Relaxed crystal structures

Cs2LiCoH6 (P-3m1), relaxed in r2SCAN:
{"group": "P-3m1", "cell": {"a": 6.141, "c": 4.739}, "sites": [["Cs", "2d", "1/3", "2/3", 0.2388], ["Li", "1a", 0, 0, 0], ["Co", "1b", 0, 0, 0.5], ["H", "6i", 0.12, 0.88, 0.6893]]}

CsH (Fm-3m), relaxed in r2SCAN:
{"group": "Fm-3m", "cell": {"a": 6.382}, "sites": [["Cs", "4a", 0, 0, 0], ["H", "4b", 0.5, 0.5, 0.5]]}

CsH (Pm-3m), relaxed in r2SCAN:
{"group": "Pm-3m", "cell": {"a": 3.814}, "sites": [["Cs", "1a", 0, 0, 0], ["H", "1b", 0.5, 0.5, 0.5]]}

LiH (Fm-3m), relaxed in r2SCAN:
{"group": "Fm-3m", "cell": {"a": 4.005}, "sites": [["Li", "4a", 0, 0, 0], ["H", "4b", 0.5, 0.5, 0.5]]}

CsLiH2 (P4/mmm), relaxed in r2SCAN:
{"group": "P4/mmm", "cell": {"a": 4.256, "c": 4.492}, "sites": [["Cs", "1d", 0.5, 0.5, 0.5], ["Li", "1a", 0, 0, 0], ["H", "2f", 0, 0.5, 0]]}

CsLiH2 (Cmce), relaxed in r2SCAN:
{"group": "Cmce", "cell": {"a": 6.167, "b": 11.896, "c": 8.491}, "sites": [["Cs", "8f", 0, 0.1585, 0.0771], ["Li", "8f", 0, 0.0478, 0.6379], ["H", "8e", 0.25, 0.4088, 0.25], ["H", "8f", 0, 0.105, 0.4299]]}

CsLiH2 (Pmna), relaxed in r2SCAN:
{"group": "Pmna", "cell": {"a": 6.103, "b": 9.819, "c": 8.403}, "sites": [["Cs", "4h", 0, 0.1868, 0.0625], ["Li", "4h", 0, 0.0556, 0.6361], ["H", "4g", 0.25, 0.9179, 0.25], ["H", "4h", 0, 0.1344, 0.4301]]}

CsLiH2 (Fd-3m), relaxed in r2SCAN:
{"group": "Fd-3m", "origin": 2, "cell": {"a": 8.415}, "sites": [["Cs", "8b", 0.375, 0.375, 0.375], ["Li", "8a", 0.125, 0.125, 0.125], ["H", "16c", 0, 0, 0]]}

CsLi2H3 (Cmcm), relaxed in r2SCAN:
{"group": "Cmcm", "cell": {"a": 8.355, "b": 10.584, "c": 4.969}, "sites": [["Cs", "4c", 0, 0.6806, 0.25], ["Li", "8e", 0.1539, 0, 0], ["H", "4c", 0, 0.0695, 0.25], ["H", "8g", 0.2658, 0.9111, 0.25]]}

CsH (Fm-3m), relaxed in r2SCANh:
{"group": "Fm-3m", "cell": {"a": 6.38}, "sites": [["Cs", "4a", 0, 0, 0], ["H", "4b", 0.5, 0.5, 0.5]]}
